Relaxed structures: Ta7Ir

One point defect at a time was put into Ta7Ir: Ir-on-Ta antisite (12-fold site); Ta-on-Ir antisite; O interstitial. The perfect cell has 32 atoms. Its lattice was held, and the atoms relaxed.

A neutral Ir-on-Ta antisite (12-fold site) in Ta7Ir (Pm-3), 32-atom cell, relaxed in r2SCAN:
{"group": "Im-3", "cell": {"a": 10.412}, "sites": [["Ir", "2a", 0, 0, 0], ["Ir", "8c", 0.25, 0.25, 0.25], ["Ta", "6b", 0, 0, 0.5], ["Ta", "24g", 0, 0.1236, 0.2489], ["Ta", "24g", 0, 0.372, 0.2506]]}

A neutral Ir-on-Ta antisite (12-fold site) in Ta7Ir (Pm-3), 32-atom cell, relaxed in PBEsol:
{"group": "Im-3", "cell": {"a": 10.351}, "sites": [["Ir", "2a", 0, 0, 0], ["Ir", "8c", 0.25, 0.25, 0.25], ["Ta", "6b", 0, 0, 0.5], ["Ta", "24g", 0, 0.1238, 0.2486], ["Ta", "24g", 0, 0.3722, 0.2505]]}

A neutral Ta-on-Ir antisite in Ta7Ir (Pm-3), 32-atom cell, relaxed in r2SCAN:
{"group": "Im-3", "cell": {"a": 10.412}, "sites": [["Ir", "6b", 0, 0, 0.5], ["Ta", "2a", 0, 0, 0], ["Ta", "8c", 0.25, 0.25, 0.25], ["Ta", "24g", 0, 0.2506, 0.3774], ["Ta", "24g", 0, 0.2537, 0.1251]]}

A neutral Ta-on-Ir antisite in Ta7Ir (Pm-3), 32-atom cell, relaxed in PBEsol:
{"group": "Im-3", "cell": {"a": 10.351}, "sites": [["Ir", "6b", 0, 0, 0.5], ["Ta", "2a", 0, 0, 0], ["Ta", "8c", 0.25, 0.25, 0.25], ["Ta", "24g", 0, 0.2505, 0.3773], ["Ta", "24g", 0, 0.2537, 0.1249]]}

A neutral O interstitial in Ta7Ir (Pm-3), 32-atom cell, relaxed in r2SCAN:
{"group": "R3", "cell": {"a": 14.725, "c": 9.017}, "sites": [["Ir", "3a", 0, 0, 0.4856], ["Ir", "9b", 0.0001, 0.5, 0.5014], ["O", "3a", 0, 0, 0.7961], ["Ta", "3a", 0, 0, 0.0141], ["Ta", "9b", 0.0014, 0.5004, 0.9993], ["Ta", "9b", 0.0405, 0.7058, 0.5829], ["Ta", "9b", 0.042, 0.8339, 0.0818], ["Ta", "9b", 0.0425, 0.3336, 0.0805], ["Ta", "9b", 0.0437, 0.2102, 0.5855], ["Ta", "9b", 0.1286, 0.0006, 0.2508], ["Ta", "9b", 0.1331, 0.1321, 0.7468], ["Ta", "9b", 0.1631, 0.4518, 0.5857], ["Ta", "9b", 0.1685, 0.7083, 0.0838]]}

A neutral O interstitial in Ta7Ir (Pm-3), 32-atom cell, relaxed in PBEsol:
{"group": "R3", "cell": {"a": 14.638, "c": 8.964}, "sites": [["Ir", "3a", 0, 0, 0.4868], ["Ir", "9b", 0.1668, 0.3337, 0.8346], ["O", "3a", 0, 0, 0.7934], ["Ta", "3a", 0, 0, 0.0132], ["Ta", "9b", 0.0014, 0.5003, 0.9993], ["Ta", "9b", 0.0405, 0.7056, 0.5829], ["Ta", "9b", 0.042, 0.8339, 0.0819], ["Ta", "9b", 0.0427, 0.3335, 0.0807], ["Ta", "9b", 0.0435, 0.2103, 0.5855], ["Ta", "9b", 0.1283, 0.0005, 0.2511], ["Ta", "9b", 0.1335, 0.1332, 0.7471], ["Ta", "9b", 0.1633, 0.4525, 0.5856], ["Ta", "9b", 0.1683, 0.7079, 0.0839]]}
